Relaxed surfaces of Sm3Co2Ge3 (Cmcm)

Miller indices refer to the conventional cell with roughly a = 4.2 Å, b = 10.6 Å, c = 13.9 Å. A slab's termination, or an adsorbate's site, needn't be the most stable one. Unless it was free, the lattice is the bulk crystal's, which may come from another functional.

A (010) slab (8 Co, 12 Ge and 12 Sm atoms), relaxed in PBEsol:
32
Lattice="4.1434 0 0 0 14.0684 0 0 0 24.378" pbc="T T F"
Sm 0 1.443 7.874
Sm 0 5.591 7.874
Sm 2.072 10.551 8.307
Ge 2.072 7.611 8.447
Ge 2.072 13.491 8.447
Ge 2.072 3.517 8.571
Co 0 8.417 9.183
Co 0 12.686 9.183
Co 2.072 1.457 9.946
Co 2.072 5.577 9.946
Ge 0 10.551 10.391
Ge 0 0.537 10.743
Sm 0 3.517 10.683
Ge 0 6.497 10.743
Sm 2.072 8.587 11.365
Sm 2.072 12.516 11.365
Sm 2.072 1.553 13.013
Sm 2.072 5.481 13.013
Ge 0 7.572 13.635
Ge 0 13.531 13.635
Sm 0 10.551 13.695
Ge 0 3.517 13.987
Co 2.072 8.491 14.432
Co 2.072 12.611 14.432
Co 0 1.382 15.195
Co 0 5.652 15.195
Ge 2.072 10.551 15.807
Ge 2.072 0.577 15.931
Ge 2.072 6.457 15.931
Sm 2.072 3.517 16.071
Sm 0 8.477 16.504
Sm 0 12.625 16.504

A (041) slab (16 Co, 24 Ge and 24 Sm atoms), relaxed in PBEsol with the first 30 atoms held:
64
Lattice="4.1434 0 0 2.0717 28.6311 0 0 0 28.1279" pbc="T T F"
Co 4.143 8.083 11.76
Sm 4.143 15.105 11.856
Sm 2.072 27.409 11.903
Co 2.072 1.016 12.24
Sm 4.143 22.327 12.201
Ge 2.072 9.046 12.362
Ge 2.072 24.484 12.429
Co 4.143 3.883 12.55
Sm 4.143 11.203 12.59
Sm 2.072 6.121 12.888
Sm 4.143 18.426 12.935
Co 4.143 25.447 13.031
Ge 2.072 3.205 13.461
Ge 2.072 20.544 13.457
Ge 2.072 16.499 13.932
Ge 4.143 27.792 13.937
Co 2.072 22.888 14.363
Sm 4.143 1.279 14.458
Sm 2.072 13.583 14.505
Sm 4.143 8.502 14.803
Co 4.143 15.821 14.843
Ge 2.072 10.658 15.032
Ge 4.143 23.851 14.964
Co 2.072 18.689 15.153
Sm 2.072 26.008 15.193
Sm 4.143 4.6 15.538
Sm 4.143 20.927 15.491
Co 4.143 11.622 15.633
Ge 2.072 6.718 16.059
Ge 4.143 18.01 16.064
Sm 2.072 17.203 7.788
Ge 4.143 19.176 8.411
Ge 4.143 15.315 8.659
Sm 4.143 12.5 9.246
Sm 2.072 7.618 9.717
Co 2.072 15.133 9.8
Ge 4.143 9.691 9.877
Co 4.143 17.268 9.943
Sm 2.072 19.964 10.159
Co 2.072 10.681 10.44
Sm 2.072 3.573 10.479
Ge 4.143 5.733 10.834
Ge 2.072 17.173 11.02
Ge 2.072 13.01 11.256
Ge 4.143 1.669 11.366
Ge 2.072 2.695 16.519
Ge 4.143 13.959 16.559
Co 2.072 9.045 16.908
Sm 2.072 16.117 16.924
Sm 4.143 28.465 17.082
Ge 4.143 25.608 17.311
Co 4.143 1.882 17.447
Ge 4.143 9.967 17.525
Co 2.072 4.851 17.703
Sm 2.072 12.066 17.677
Sm 2.072 23.391 17.693
Sm 4.143 7.088 18.138
Co 2.072 26.202 18.338
Ge 4.143 4.171 18.584
Ge 4.143 0.041 19.15
Co 4.143 24.529 19.297
Sm 2.072 2.259 19.491
Ge 2.072 24.675 20.329
Sm 4.143 26.889 20.348

A (001) slab (4 Co, 6 Ge and 6 Sm atoms), relaxed in PBEsol with the first 5 atoms held:
16
Lattice="4.1434 0 0 2.0717 5.2965 0 0 0 27.5434" pbc="T T F"
Sm 4.143 1.485 12.779
Ge 2.072 3.554 12.779
Sm 4.143 4.459 14.764
Co 2.072 2.231 14.916
Ge 4.143 1.461 15.751
Sm 2.072 1.269 7.762
Ge 2.072 4.222 8.467
Co 4.143 3.202 8.56
Ge 4.143 1.344 9.916
Co 2.072 2.447 10.297
Sm 4.143 4.532 10.844
Ge 2.072 3.79 16.85
Co 4.143 3.09 17.691
Sm 2.072 0.735 17.804
Ge 4.143 1.651 19.641
Sm 2.072 3.734 19.797

A (170) slab (32 Co, 48 Ge and 48 Sm atoms), relaxed in PBEsol:
128
Lattice="14.0684 0 0 0 15.4389 0 0 0 26.9294" pbc="T T F"
Sm 3.517 15.14 7.882
Sm 8.537 1.715 8.007
Sm 12.565 1.715 8.007
Ge 0.54 15.092 8.039
Ge 6.494 15.092 8.039
Ge 10.551 14.959 8.239
Co 1.228 12.97 8.459
Co 5.806 12.97 8.459
Ge 3.517 12.329 8.924
Sm 3.517 3.482 9.136
Sm 10.551 12.289 9.115
Ge 0.54 3.5 9.204
Ge 6.494 3.5 9.204
Sm 1.537 10.079 9.241
Sm 5.497 10.079 9.241
Co 8.383 14.252 9.174
Co 12.719 14.252 9.174
Co 1.416 1.364 9.334
Co 5.618 1.364 9.334
Ge 10.551 3.396 9.371
Sm 8.496 5.583 9.361
Sm 12.607 5.583 9.361
Ge 7.658 12.029 9.477
Ge 13.445 12.029 9.477
Ge 3.517 0.853 10.493
Sm 3.517 7.221 10.476
Ge 0.561 7.364 10.534
Ge 6.474 7.364 10.534
Co 8.467 2.766 10.613
Co 12.636 2.766 10.613
Ge 7.592 0.597 10.65
Ge 13.511 0.597 10.65
Co 1.337 5.145 10.681
Co 5.698 5.145 10.681
Sm 8.593 9.449 10.722
Sm 12.51 9.449 10.722
Sm 1.591 13.973 10.717
Sm 5.443 13.973 10.717
Sm 10.551 0.79 10.802
Ge 10.551 7.175 10.819
Ge 3.517 4.637 11.806
Co 1.468 9.082 11.876
Co 5.566 9.082 11.876
Sm 1.525 2.391 12.013
Sm 5.509 2.391 12.013
Co 8.423 6.662 11.969
Co 12.679 6.662 11.969
Ge 0.52 11.228 12.02
Sm 3.517 11.206 12.01
Ge 6.514 11.228 12.02
Ge 7.611 4.46 12.067
Sm 10.551 4.507 12.052
Ge 13.492 4.46 12.067
Sm 8.581 13.387 12.139
Sm 12.522 13.387 12.139
Ge 10.551 11.122 12.203
Ge 3.517 8.513 13.139
Sm 1.517 6.277 13.329
Sm 5.517 6.277 13.329
Ge 7.539 8.419 13.344
Ge 13.563 8.419 13.344
Sm 10.551 8.435 13.437
Co 8.454 10.599 13.453
Co 12.649 10.599 13.453
Co 1.42 12.881 13.476
Co 5.614 12.881 13.476
Sm 3.517 15.046 13.492
Sm 8.551 1.765 13.601
Sm 12.551 1.765 13.601
Ge 0.505 15.061 13.586
Ge 6.529 15.061 13.586
Ge 10.551 14.968 13.791
Ge 3.517 12.358 14.726
Sm 1.547 10.094 14.79
Sm 5.487 10.094 14.79
Sm 3.517 3.534 14.877
Ge 0.577 3.582 14.862
Ge 6.458 3.582 14.862
Sm 8.559 5.651 14.916
Sm 12.543 5.651 14.916
Ge 7.555 12.253 14.909
Sm 10.551 12.275 14.92
Ge 13.548 12.253 14.909
Co 1.389 1.38 14.961
Co 5.645 1.38 14.961
Ge 10.551 3.405 15.123
Co 8.502 14.399 15.053
Co 12.6 14.399 15.053
Ge 3.517 0.866 16.11
Sm 3.517 7.252 16.127
Co 8.371 2.897 16.248
Co 12.732 2.897 16.248
Sm 8.625 9.507 16.212
Sm 12.477 9.507 16.212
Sm 1.559 14.031 16.208
Sm 5.476 14.031 16.208
Co 1.433 5.275 16.316
Co 5.601 5.275 16.316
Ge 0.557 7.445 16.279
Ge 6.477 7.445 16.279
Ge 7.595 0.677 16.395
Ge 13.508 0.677 16.395
Ge 10.551 7.189 16.436
Sm 10.551 0.82 16.454
Ge 0.624 11.451 17.452
Ge 6.411 11.451 17.452
Sm 1.461 2.458 17.568
Sm 5.573 2.458 17.568
Ge 3.517 4.646 17.558
Co 8.451 6.678 17.596
Co 12.652 6.678 17.596
Ge 7.574 4.542 17.726
Ge 13.529 4.542 17.726
Sm 8.571 13.402 17.688
Sm 12.531 13.402 17.688
Sm 10.551 4.559 17.793
Co 1.349 9.228 17.755
Co 5.685 9.228 17.755
Sm 3.517 11.191 17.815
Ge 10.551 11.152 18.006
Co 8.263 10.511 18.47
Co 12.84 10.511 18.47
Ge 3.517 8.522 18.69
Sm 1.503 6.327 18.922
Sm 5.531 6.327 18.922
Ge 7.575 8.389 18.89
Ge 13.528 8.389 18.89
Sm 10.551 8.34 19.047
